Relaxed point defects in TaPt6Al (P4/mmm)

Each is one defect in a periodic cell, named by the atoms that it adds and removes. Nearby atoms may have rearranged, and its site needn't be the most stable one. Unless it was free, the lattice is the bulk crystal's, which may come from another functional.

One Ta vacancy (Al8Pt48Ta7), relaxed in r2SCAN:
63
Lattice="0 -7.8826 7.8363 -7.8826 0 7.8363 -15.7651 -15.7651 15.6727" pbc="T T T"
Al -3.941 -3.941 3.918
Al 0 -3.941 3.918
Al -3.941 0 3.918
Pt -3.939 -5.911 5.887
Pt -5.911 -3.939 5.887
Ta -7.883 -7.883 7.836
Ta -3.883 -7.883 7.836
Pt -5.915 -5.915 7.836
Pt -1.969 -5.914 7.836
Ta -7.883 -3.883 7.836
Ta -3.941 -3.941 7.836
Pt -5.914 -1.969 7.836
Pt -5.911 -7.883 9.784
Pt -1.979 -7.883 9.792
Pt -7.883 -5.911 9.784
Pt -3.939 -5.911 9.785
Pt -5.911 -3.939 9.785
Pt -7.883 -1.979 9.792
Al -11.824 -11.824 11.755
Al -7.883 -11.824 11.755
Pt -9.851 -9.851 11.756
Pt -5.914 -9.851 11.756
Al -11.824 -7.883 11.755
Al -7.883 -7.883 11.808
Pt -9.851 -5.914 11.756
Pt -5.914 -5.914 11.756
Pt -11.826 -13.794 13.724
Pt -7.883 -13.794 13.725
Pt -13.794 -11.826 13.724
Pt -9.854 -11.822 13.724
Pt -11.822 -9.854 13.724
Pt -7.883 -9.861 13.717
Pt -13.794 -7.883 13.725
Pt -9.861 -7.883 13.717
Ta -11.882 -15.765 15.673
Pt -13.796 -13.796 15.673
Pt -9.85 -13.797 15.673
Ta -15.765 -11.882 15.673
Ta -11.824 -11.824 15.673
Pt -13.797 -9.85 15.673
Pt -9.852 -9.852 15.673
Pt -13.786 -15.765 17.629
Pt -9.854 -15.765 17.62
Pt -15.765 -13.786 17.629
Pt -11.826 -13.794 17.622
Pt -13.794 -11.826 17.622
Pt -9.854 -11.822 17.622
Pt -15.765 -9.854 17.62
Pt -11.822 -9.854 17.622
Al -15.765 -15.765 19.538
Pt -17.734 -17.734 19.59
Pt -13.797 -17.734 19.59
Pt -17.734 -13.797 19.59
Pt -13.797 -13.797 19.59
Pt -15.765 -21.669 21.553
Pt -17.736 -19.708 21.56
Pt -19.708 -17.736 21.56
Pt -15.765 -17.736 21.561
Pt -21.669 -15.765 21.553
Pt -17.736 -15.765 21.561
Pt -17.733 -17.733 23.509
Pt -17.736 -19.708 25.458
Pt -19.708 -17.736 25.458

One Pt vacancy (Al8Pt47Ta8), relaxed in r2SCAN:
63
Lattice="0 -7.8826 7.8363 -7.8826 0 7.8363 -15.7651 -15.7651 15.6727" pbc="T T T"
Pt -1.971 -1.971 3.918
Pt -5.912 -5.912 7.752
Pt -1.971 -5.912 7.836
Ta -3.946 -3.946 7.81
Pt -5.912 -1.971 7.836
Pt -5.912 -7.872 9.752
Pt -1.972 -7.878 9.779
Pt -7.872 -5.912 9.752
Pt -3.952 -5.912 9.752
Pt -5.912 -3.952 9.752
Pt -7.878 -1.972 9.779
Pt -9.853 -9.853 11.755
Pt -5.912 -9.816 11.755
Al -7.873 -7.873 11.755
Al -3.951 -7.873 11.755
Pt -9.816 -5.912 11.755
Pt -5.912 -5.912 11.755
Al -7.873 -3.951 11.755
Pt -5.912 -11.832 13.649
Pt -11.832 -5.912 13.649
Pt -9.855 -11.828 13.73
Pt -11.828 -9.855 13.73
Pt -7.878 -9.851 13.73
Pt -9.851 -7.878 13.73
Pt -11.835 -13.794 13.757
Pt -13.794 -11.835 13.757
Ta -7.878 -11.829 15.647
Ta -11.829 -7.878 15.647
Ta -15.76 -15.76 15.699
Ta -11.829 -15.76 15.699
Pt -9.853 -13.794 15.673
Ta -15.76 -11.829 15.699
Ta -11.829 -11.829 15.699
Pt -13.794 -9.853 15.673
Pt -9.853 -9.853 15.673
Pt -13.794 -13.794 15.757
Pt -9.851 -15.761 17.615
Pt -9.851 -11.828 17.615
Pt -15.761 -9.851 17.615
Pt -11.828 -9.851 17.615
Pt -13.794 -15.757 17.697
Pt -15.757 -13.794 17.697
Pt -11.832 -13.794 17.697
Pt -13.794 -11.832 17.697
Pt -13.794 -17.773 19.591
Al -15.742 -15.742 19.591
Al -11.847 -15.742 19.591
Pt -17.773 -13.794 19.591
Al -15.742 -11.847 19.591
Al -11.847 -11.847 19.591
Pt -13.794 -15.757 21.485
Pt -15.757 -13.794 21.485
Pt -15.754 -21.677 21.594
Pt -17.734 -19.711 21.567
Pt -19.711 -17.734 21.567
Pt -15.761 -17.738 21.567
Pt -21.677 -15.754 21.594
Pt -17.738 -15.761 21.567
Pt -17.736 -17.736 23.509
Ta -15.76 -15.76 23.483
Pt -17.738 -19.711 25.451
Pt -19.711 -17.738 25.451
Al -19.716 -19.716 27.427

One Al vacancy (Al7Pt48Ta8), relaxed in r2SCAN:
63
Lattice="0 -7.8826 7.8363 -7.8826 0 7.8363 -15.7651 -15.7651 15.6727" pbc="T T T"
Al -3.941 -3.941 3.918
Pt -1.982 -1.982 3.918
Pt -3.939 -5.911 5.893
Pt -5.911 -3.939 5.893
Ta -3.941 -7.883 7.836
Pt -5.912 -5.912 7.833
Ta -7.883 -3.941 7.836
Ta -3.941 -3.941 7.836
Pt -5.914 -7.883 9.781
Pt -7.883 -5.914 9.781
Pt -3.944 -5.911 9.779
Pt -5.911 -3.944 9.779
Al -11.824 -11.824 11.755
Pt -9.853 -9.853 11.755
Pt -5.912 -9.853 11.755
Al -7.883 -7.883 11.755
Pt -9.853 -5.912 11.755
Pt -5.912 -5.912 11.755
Pt -11.826 -13.794 13.73
Pt -13.794 -11.826 13.73
Pt -9.854 -11.822 13.73
Pt -11.822 -9.854 13.73
Pt -7.883 -9.852 13.728
Pt -9.852 -7.883 13.728
Ta -15.765 -15.765 15.726
Ta -11.824 -15.765 15.673
Pt -13.795 -13.795 15.676
Pt -9.853 -13.795 15.67
Ta -15.765 -11.824 15.673
Ta -11.824 -11.824 15.673
Pt -13.795 -9.853 15.67
Pt -9.853 -9.853 15.676
Pt -15.765 -17.733 17.632
Pt -17.733 -15.765 17.632
Pt -13.797 -15.765 17.632
Pt -9.852 -15.765 17.618
Pt -15.765 -13.797 17.632
Pt -11.822 -13.794 17.616
Pt -13.794 -11.822 17.616
Pt -9.854 -11.826 17.616
Pt -15.765 -9.852 17.618
Pt -11.826 -9.854 17.616
Al -15.765 -19.657 19.591
Pt -13.783 -17.747 19.591
Al -19.657 -15.765 19.591
Al -11.873 -15.765 19.591
Pt -17.747 -13.783 19.591
Pt -13.783 -13.783 19.591
Al -15.765 -11.873 19.591
Pt -15.765 -17.733 21.549
Pt -17.733 -15.765 21.549
Pt -13.797 -15.765 21.549
Pt -15.765 -13.797 21.549
Pt -15.765 -21.679 21.564
Pt -17.736 -19.709 21.566
Pt -19.709 -17.736 21.566
Pt -21.679 -15.765 21.564
Pt -17.736 -21.677 23.512
Pt -21.677 -17.736 23.512
Pt -17.736 -17.736 23.506
Ta -15.765 -15.765 23.456
Pt -17.736 -19.704 25.452
Pt -19.704 -17.736 25.452
